NaAgAu2Se2 (C2/m)

This crystal was built from CsAgAu2Se2 (C2/m; itself a constructed crystal) by replacing Cs by Na.

How was it computed?
The geometry is from r2SCAN (our DFT code, 500 eV cutoff) under symmetry constraints. Single-point runs followed with the hybrid HSE06 (our DFT code). Values from PBEsol (our DFT code) follow a separate relaxation.

Computing times, on virtual CPUs of a shared Intel Xeon server
Method | k-points | One run
r2SCAN (our DFT code) | 5×5×5 | 89 s on 1 CPU
PBEsol (our DFT code) | 5×5×5 | 53 s on 1 CPU
r2SCAN+D3(BJ)-ATM (our DFT code) | 5×5×5 | 50 s on 1 CPU
HISS (our DFT code) | 3×3×3 | 84 s on 1 CPU
HSE06 (our DFT code) | 3×3×3 | 79 s on 1 CPU
One run is the wall time to compute the 6-atom cell from scratch, at fixed geometry with those k-points, plus any analysis of its bands, orbitals and charges, which differs between methods.

The cell's proportions changed by 35% as it relaxed. A machine-learned potential finds that this structure, once disturbed, distorts and gains at least 19 meV per atom.

What does the calculation predict?
Property | Method and value
Band gap (eV) | r2SCAN gives 1.43, HSE06 gives 1.89, PBEsol gives 0.94
Formation energy (eV/atom) | r2SCAN gives −0.384, PBEsol gives −0.259
Volume per atom (Å³) | r2SCAN gives 26.65, PBEsol gives 25.27
Bulk modulus (GPa) | PBEsol gives 21
Harmonic-mean electron mass (m_e) | r2SCAN gives 0.360

In r2SCAN the gap is indirect; the valence edge is mainly Se p; the conduction edge is mainly Ag s and Na s. HLE16 in the program VASP disagrees on the harmonic-mean electron mass, giving 0.563 m_e.

What is known of its stability?
At 0 K, r2SCAN finds it unstable, with imaginary vibration at the zone centre (down to 52i cm⁻¹).

Where are the atoms?
data_NaAgAu2Se2
_symmetry_space_group_name_H-M 'C2/m'
_symmetry_Int_Tables_number 12
_cell_length_a 9.082
_cell_length_b 7.249
_cell_length_c 4.889
_cell_angle_alpha 90
_cell_angle_beta 96.51
_cell_angle_gamma 90
loop_
_atom_site_label
_atom_site_fract_x
_atom_site_fract_y
_atom_site_fract_z
Se1 0.7055 0 0.1661
Ag1 0 0.5 0.5
Na1 0 0 0
Au1 0.25 0.25 0.5